Relaxed structures from a DFT study of the reaction Si2H6(g) → SiH3* + SiH3* (dissociative adsorption; SiH3 goes to the Ge atom and SiH3 to the Si atom) at the two atoms of one dimer (bare Ge and bare Si) on otherwise H-covered Ge(001)-2×1

They can include metastable forms and reference structures, such as a clean host or a free molecule. Learned potentials proposed many of the starting structures, and made any amorphous part.

A slab (Ge111H52Si3), relaxed in r2SCAN+rVV10 with the first 64 atoms held:
166
Lattice="16.001 0 0 0 16.001 0 0 0 27.5" pbc="T T F"
H 2 0.829 6
H 6 0.829 6
H 10.001 0.829 6
H 14.001 0.829 6
H 2 3.171 6
H 6 3.171 6
H 10.001 3.171 6
H 14.001 3.171 6
H 2 4.829 6
H 6 4.829 6
H 10.001 4.829 6
H 14.001 4.829 6
H 2 7.171 6
H 6 7.171 6
H 10.001 7.171 6
H 14.001 7.171 6
H 2 8.83 6
H 6 8.83 6
H 10.001 8.83 6
H 14.001 8.83 6
H 2 11.172 6
H 6 11.172 6
H 10.001 11.172 6
H 14.001 11.172 6
H 2 12.83 6
H 6 12.83 6
H 10.001 12.83 6
H 14.001 12.83 6
H 2 15.172 6
H 6 15.172 6
H 10.001 15.172 6
H 14.001 15.172 6
Ge 2 2 7
Ge 6 2 7
Ge 10.001 2 7
Ge 14.001 2 7
Ge 2 6 7
Ge 6 6 7
Ge 10.001 6 7
Ge 14.001 6 7
Ge 2 10.001 7
Ge 6 10.001 7
Ge 10.001 10.001 7
Ge 14.001 10.001 7
Ge 2 14.001 7
Ge 6 14.001 7
Ge 10.001 14.001 7
Ge 14.001 14.001 7
Ge 0 2 8.414
Ge 4 2 8.414
Ge 8.001 2 8.414
Ge 12.001 2 8.414
Ge 0 6 8.414
Ge 4 6 8.414
Ge 8.001 6 8.414
Ge 12.001 6 8.414
Ge 0 10.001 8.414
Ge 4 10.001 8.414
Ge 8.001 10.001 8.414
Ge 12.001 10.001 8.414
Ge 0 14.001 8.414
Ge 4 14.001 8.414
Ge 8.001 14.001 8.414
Ge 12.001 14.001 8.414
Ge 4.032 -0.001 9.82
Ge 7.969 0 9.822
Ge 12.03 0 9.824
Ge 15.968 0 9.824
Ge 4.04 4.002 9.825
Ge 7.973 4.002 9.825
Ge 12.034 4.001 9.823
Ge 15.972 4.001 9.824
Ge 4.034 8 9.822
Ge 7.96 7.999 9.819
Ge 12.027 8 9.821
Ge 15.973 8 9.821
Ge 4.037 11.999 9.825
Ge 7.965 12.002 9.82
Ge 12.032 12.001 9.821
Ge 15.971 12 9.823
Ge 2.005 3.998 11.148
Ge 2.001 7.998 11.149
Ge 9.992 8.001 11.14
Ge 2.001 11.999 11.148
Ge 9.998 12.011 11.141
Ge 2 15.998 11.147
Ge 10 0.002 11.152
Ge 10.007 4.005 11.154
Ge 13.998 0 11.324
Ge 6.008 4.01 11.329
Ge 14.002 3.999 11.322
Ge 5.996 8.001 11.325
Ge 14.001 7.998 11.312
Ge 6.005 11.991 11.329
Ge 14 12.002 11.32
Ge 5.999 15.999 11.316
Ge 2.004 1.997 12.509
Ge 9.997 2.003 12.514
Ge 2.006 5.998 12.513
Ge 9.966 6.013 12.521
Ge 2.001 9.998 12.512
Ge 9.945 10.005 12.493
Ge 2 13.998 12.512
Ge 9.995 14.003 12.514
Ge 6.005 1.998 12.773
Ge 13.999 2.002 12.788
Ge 6.032 6.01 12.796
Ge 14.007 6.005 12.782
Ge 6.026 9.993 12.798
Ge 14.002 9.993 12.772
Ge 6.002 14 12.778
Ge 13.997 13.999 12.787
Ge 11.861 10.007 14.028
Ge 0.123 1.995 14.069
Ge 3.89 1.994 14.064
Ge 8.113 2.008 14.072
Ge 11.877 2.007 14.076
Ge 0.124 5.992 14.079
Ge 3.899 5.999 14.06
Ge 11.885 6.006 14.079
Ge 8.129 6.118 14.131
Ge 8.128 9.888 14.124
Ge 0.116 9.999 14.073
Ge 3.892 9.999 14.063
Ge 0.117 13.999 14.072
Ge 3.884 13.997 14.069
Ge 8.113 13.993 14.075
Ge 11.877 13.993 14.076
Si 10.96 8.015 15.017
Ge 8.743 0.001 15.329
Ge 11.239 0 15.335
Ge 0.777 3.988 15.33
Ge 3.269 3.998 15.321
Ge 8.703 4.039 15.307
Ge 11.198 4.007 15.33
Ge 0.776 7.998 15.324
Ge 3.268 7.997 15.325
Ge 0.755 11.999 15.333
Ge 3.251 11.995 15.329
Ge 8.71 11.962 15.308
Ge 11.206 11.986 15.322
Ge 0.757 15.998 15.332
Ge 3.252 15.999 15.329
Ge 8.583 8.006 15.745
H 13.77 9.16 16.436
H 14.192 5.557 16.699
H 11.626 8.034 16.7
H 0.221 0 16.775
H 3.787 0 16.772
H 8.214 0.002 16.775
H 11.774 0.001 16.779
H 0.261 3.974 16.781
H 3.797 3.997 16.767
H 8.212 3.995 16.766
H 11.744 4.017 16.771
H 0.256 8.002 16.777
H 3.789 7.999 16.773
H 11.775 11.945 16.754
H 0.216 11.994 16.776
H 3.782 11.997 16.774
H 8.217 12 16.767
Si 12.977 8.36 17.396
Si 13.892 6.284 17.954
H 12.547 9.197 18.543
H 15.131 6.494 18.741
H 12.9 5.537 18.763

A slab (Ge111H52Si3), relaxed in r2SCAN+rVV10 with the first 64 atoms held:
166
Lattice="16.001 0 0 0 16.001 0 0 0 27.5" pbc="T T F"
H 2 0.829 6
H 6 0.829 6
H 10.001 0.829 6
H 14.001 0.829 6
H 2 3.171 6
H 6 3.171 6
H 10.001 3.171 6
H 14.001 3.171 6
H 2 4.829 6
H 6 4.829 6
H 10.001 4.829 6
H 14.001 4.829 6
H 2 7.171 6
H 6 7.171 6
H 10.001 7.171 6
H 14.001 7.171 6
H 2 8.83 6
H 6 8.83 6
H 10.001 8.83 6
H 14.001 8.83 6
H 2 11.172 6
H 6 11.172 6
H 10.001 11.172 6
H 14.001 11.172 6
H 2 12.83 6
H 6 12.83 6
H 10.001 12.83 6
H 14.001 12.83 6
H 2 15.172 6
H 6 15.172 6
H 10.001 15.172 6
H 14.001 15.172 6
Ge 2 2 7
Ge 6 2 7
Ge 10.001 2 7
Ge 14.001 2 7
Ge 2 6 7
Ge 6 6 7
Ge 10.001 6 7
Ge 14.001 6 7
Ge 2 10.001 7
Ge 6 10.001 7
Ge 10.001 10.001 7
Ge 14.001 10.001 7
Ge 2 14.001 7
Ge 6 14.001 7
Ge 10.001 14.001 7
Ge 14.001 14.001 7
Ge 0 2 8.414
Ge 4 2 8.414
Ge 8.001 2 8.414
Ge 12.001 2 8.414
Ge 0 6 8.414
Ge 4 6 8.414
Ge 8.001 6 8.414
Ge 12.001 6 8.414
Ge 0 10.001 8.414
Ge 4 10.001 8.414
Ge 8.001 10.001 8.414
Ge 12.001 10.001 8.414
Ge 0 14.001 8.414
Ge 4 14.001 8.414
Ge 8.001 14.001 8.414
Ge 12.001 14.001 8.414
Ge 4.031 0 9.82
Ge 7.968 0.001 9.821
Ge 12.03 0 9.823
Ge 15.969 0.001 9.824
Ge 4.038 4.001 9.823
Ge 7.97 4.001 9.824
Ge 12.033 4 9.822
Ge 15.971 4.001 9.823
Ge 4.035 8.001 9.822
Ge 7.961 8 9.821
Ge 12.027 8.001 9.821
Ge 15.972 8.001 9.821
Ge 4.038 11.999 9.825
Ge 7.969 12 9.823
Ge 12.032 12 9.822
Ge 15.971 12 9.823
Ge 2 0.001 11.148
Ge 9.998 0.002 11.148
Ge 2.004 3.999 11.146
Ge 2.002 8.001 11.147
Ge 9.994 8.002 11.145
Ge 2.003 12 11.148
Ge 10.002 12.002 11.149
Ge 10.005 4.001 11.151
Ge 5.998 0 11.317
Ge 13.999 0.001 11.322
Ge 6.004 4.007 11.326
Ge 14 3.998 11.32
Ge 5.996 8 11.325
Ge 14 8.002 11.312
Ge 6.006 11.99 11.329
Ge 14.001 12.001 11.321
Ge 2.001 2.001 12.511
Ge 9.996 2.001 12.513
Ge 2.005 5.999 12.508
Ge 9.958 6.008 12.516
Ge 2.004 10.001 12.512
Ge 9.957 9.998 12.514
Ge 2.003 14.001 12.51
Ge 9.993 14.003 12.509
Ge 6.002 1.999 12.776
Ge 13.998 2.002 12.788
Ge 6.023 6.004 12.794
Ge 14.005 6.007 12.775
Ge 6.028 9.991 12.799
Ge 14.005 9.995 12.781
Ge 6.004 14.001 12.775
Ge 14.002 14 12.783
Ge 0.118 2 14.071
Ge 3.885 2.001 14.068
Ge 8.113 2.006 14.071
Ge 11.876 2.007 14.076
Ge 0.121 5.998 14.066
Ge 3.891 6 14.062
Ge 11.882 5.993 14.067
Ge 8.119 6.107 14.123
Ge 8.126 9.881 14.131
Ge 0.123 10.001 14.077
Ge 3.894 9.997 14.063
Ge 11.875 9.997 14.064
Ge 0.121 14.003 14.071
Ge 3.888 14.002 14.066
Ge 8.113 13.992 14.073
Ge 11.878 14 14.063
Si 10.958 7.992 15.029
Ge 0.756 0.001 15.332
Ge 3.252 0 15.329
Ge 8.743 -0.001 15.328
Ge 11.239 -0.001 15.332
Ge 0.757 4 15.33
Ge 3.252 4.004 15.327
Ge 8.705 4.035 15.307
Ge 11.202 4.006 15.334
Ge 0.765 7.995 15.324
Ge 3.258 7.998 15.326
Ge 0.77 12.006 15.329
Ge 3.263 11.998 15.323
Ge 8.707 11.961 15.308
Ge 11.204 12.003 15.313
Ge 8.577 7.985 15.734
H 14.203 10.27 16.547
H 11.869 7.888 16.591
H 3.785 0 16.772
H 8.215 -0.002 16.774
H 0.219 4.006 16.773
H 3.784 4.003 16.771
H 8.207 3.993 16.764
H 11.762 4.031 16.769
H 0.229 7.981 16.768
H 3.783 7.998 16.772
H 0.25 12.014 16.78
H 3.791 12.002 16.769
H 8.225 12.005 16.77
H 11.766 12.011 16.751
H 0.22 15.999 16.775
H 11.777 15.994 16.775
H 10.579 9.672 17.643
Si 11.761 8.807 17.845
Si 13.788 9.976 17.939
H 14.812 9.149 18.621
H 13.568 11.234 18.692
H 11.508 7.827 18.929

A slab (Ge111H52Si3), relaxed in r2SCAN+rVV10 with the first 64 atoms held:
166
Lattice="16.001 0 0 0 16.001 0 0 0 27.5" pbc="T T F"
H 2 0.829 6
H 6 0.829 6
H 10.001 0.829 6
H 14.001 0.829 6
H 2 3.171 6
H 6 3.171 6
H 10.001 3.171 6
H 14.001 3.171 6
H 2 4.829 6
H 6 4.829 6
H 10.001 4.829 6
H 14.001 4.829 6
H 2 7.171 6
H 6 7.171 6
H 10.001 7.171 6
H 14.001 7.171 6
H 2 8.83 6
H 6 8.83 6
H 10.001 8.83 6
H 14.001 8.83 6
H 2 11.172 6
H 6 11.172 6
H 10.001 11.172 6
H 14.001 11.172 6
H 2 12.83 6
H 6 12.83 6
H 10.001 12.83 6
H 14.001 12.83 6
H 2 15.172 6
H 6 15.172 6
H 10.001 15.172 6
H 14.001 15.172 6
Ge 2 2 7
Ge 6 2 7
Ge 10.001 2 7
Ge 14.001 2 7
Ge 2 6 7
Ge 6 6 7
Ge 10.001 6 7
Ge 14.001 6 7
Ge 2 10.001 7
Ge 6 10.001 7
Ge 10.001 10.001 7
Ge 14.001 10.001 7
Ge 2 14.001 7
Ge 6 14.001 7
Ge 10.001 14.001 7
Ge 14.001 14.001 7
Ge 0 2 8.414
Ge 4 2 8.414
Ge 8.001 2 8.414
Ge 12.001 2 8.414
Ge 0 6 8.414
Ge 4 6 8.414
Ge 8.001 6 8.414
Ge 12.001 6 8.414
Ge 0 10.001 8.414
Ge 4 10.001 8.414
Ge 8.001 10.001 8.414
Ge 12.001 10.001 8.414
Ge 0 14.001 8.414
Ge 4 14.001 8.414
Ge 8.001 14.001 8.414
Ge 12.001 14.001 8.414
Ge 4.031 0 9.82
Ge 7.968 0 9.821
Ge 12.03 0 9.822
Ge 15.969 0 9.823
Ge 4.039 4.002 9.825
Ge 7.968 4 9.823
Ge 12.033 4 9.821
Ge 15.973 4.001 9.822
Ge 4.036 8 9.822
Ge 7.962 8.001 9.822
Ge 12.027 8.001 9.822
Ge 15.973 8.001 9.821
Ge 4.038 11.999 9.825
Ge 7.97 12 9.824
Ge 12.033 12 9.821
Ge 15.972 12 9.822
Ge 2 0 11.148
Ge 9.999 -0.001 11.148
Ge 2.004 4.001 11.148
Ge 10.002 3.996 11.145
Ge 2.003 8 11.147
Ge 9.995 7.999 11.147
Ge 2.004 12 11.148
Ge 10.004 12.001 11.149
Ge 5.998 0.002 11.317
Ge 13.998 -0.001 11.321
Ge 6.006 4.011 11.33
Ge 14.002 3.998 11.317
Ge 5.998 8.001 11.328
Ge 14 8.001 11.311
Ge 6.006 11.991 11.33
Ge 14.001 12.003 11.319
Ge 2.002 2.001 12.51
Ge 9.994 1.999 12.51
Ge 2.006 6.001 12.511
Ge 9.965 6 12.51
Ge 2.005 10 12.511
Ge 9.962 9.996 12.516
Ge 2.002 14.001 12.51
Ge 9.999 14.001 12.51
Ge 6.004 2.002 12.779
Ge 14.001 2 12.782
Ge 6.027 6.008 12.802
Ge 14.01 6.005 12.771
Ge 6.026 9.993 12.801
Ge 14.009 9.996 12.775
Ge 6.001 14.002 12.775
Ge 13.999 13.999 12.785
Ge 0.12 2 14.069
Ge 3.885 2.001 14.068
Ge 8.116 2.009 14.075
Ge 11.879 2.002 14.064
Ge 0.122 6.001 14.071
Ge 3.892 6.003 14.067
Ge 11.886 5.99 14.056
Ge 8.133 6.102 14.126
Ge 8.128 9.898 14.128
Ge 0.123 10.001 14.071
Ge 3.891 9.998 14.067
Ge 11.883 10.013 14.064
Ge 0.12 14.001 14.069
Ge 3.885 14 14.068
Ge 8.115 13.999 14.065
Ge 11.878 13.995 14.073
Si 10.988 7.998 15.015
Ge 0.755 0 15.329
Ge 3.25 0 15.328
Ge 8.747 0 15.328
Ge 11.243 0.001 15.331
Ge 0.756 3.999 15.329
Ge 3.252 4.003 15.328
Ge 8.721 4.034 15.315
Ge 11.218 3.998 15.325
Ge 0.758 8 15.332
Ge 3.253 8.001 15.332
Ge 0.757 12.002 15.33
Ge 3.253 11.998 15.328
Ge 8.706 11.976 15.307
Ge 11.204 12 15.336
Ge 8.607 8 15.711
H 11.876 8.101 16.548
H 0.218 0 16.772
H 3.784 0.001 16.772
H 11.78 0.005 16.773
H 0.219 4.001 16.772
H 3.783 4 16.772
H 8.229 3.997 16.775
H 11.787 4.004 16.756
H 0.216 8 16.773
H 3.785 8.003 16.776
H 0.219 11.999 16.772
H 3.785 12.002 16.772
H 8.195 12.028 16.759
H 11.767 11.981 16.771
H 8.217 15.997 16.773
H 10.724 6.262 17.672
Si 11.347 7.579 17.926
H 9.745 10.297 17.868
H 12.654 7.381 18.611
Si 9.986 9.235 18.87
H 8.717 8.64 19.344
H 10.726 9.812 20.025
